Crystal record: GdSnC (P4/nmm)

GdSnC was built from GdSnO (P4/nmm; itself a constructed crystal) by replacing O by C.

Method
Structure relaxed by PBEsol in a DFT program. Relaxed separately: the hybrid HSE06.

Computing times, on virtual CPUs of a shared AMD EPYC server
Method | k-points | One run
PBEsol | 9×9×5 | 60 s on 1 CPU
r2SCAN | 9×9×5 | 73 s on 1 CPU
HSE06 | 7×7×4 | 76 s on 6 CPUs
One run is the wall time to compute the 6-atom cell from scratch, at fixed geometry with those k-points, plus any analysis of its bands, orbitals and charges, which differs between methods.

A machine-learned potential finds that this structure, once disturbed, distorts and gains at least 546 meV per atom. PBEsol: This metal's shear constants change too much with the k-mesh or smearing to give. The formation energy's elemental references include diamond-cubic C. PBEsol: Without U the 4f levels lie too near the Fermi level. HSE06: An open 4f shell can settle in one of several states, which need not be the lowest. HSE06 tends to make a metal's bands too wide and its moments too large, so a GGA is often nearer to measurement. Bulk GdSnC was computed with parallel spins. At its relaxed geometry under PBEsol, the lower of two antiparallel starts ends within 15 meV per magnetic atom, so the true order is left open.

Structure
The crystal is tetragonal (P4/nmm). Its primitive cell in JSON:
{"lattice_angstrom": [[3.8512, 0.0, 0.0], [0.0, 3.8512, 0.0], [0.0, 0.0, 8.379]], "species": ["C", "C", "Sn", "Sn", "Gd", "Gd"], "fractional": [[0.0, 0.0, 0.0], [0.5, 0.5, 0.0], [0.5, 0.0, 0.5871], [0.0, 0.5, 0.4129], [0.5, 0.0, 0.153], [0.0, 0.5, 0.847]]}

Properties
Method | Formation energy (eV/atom) | Spin moment per atom (μB) | Volume per atom (Å³) | Bulk modulus (GPa)
PBEsol | 0.242 | 2.25 | 20.71 | 49
HSE06 | 0.426 | 2.32 | 21.47 | n/a

It has no band gap in PBEsol, and the states at the Fermi level are mainly C p and Sn p. It has none in HSE06 either.

Stability
At 0 K, the machine-learned potential MACE-MPA-0 finds it unstable, with imaginary vibration at the zone centre (down to 174i cm⁻¹). In PBEsol it is unstable against its elements.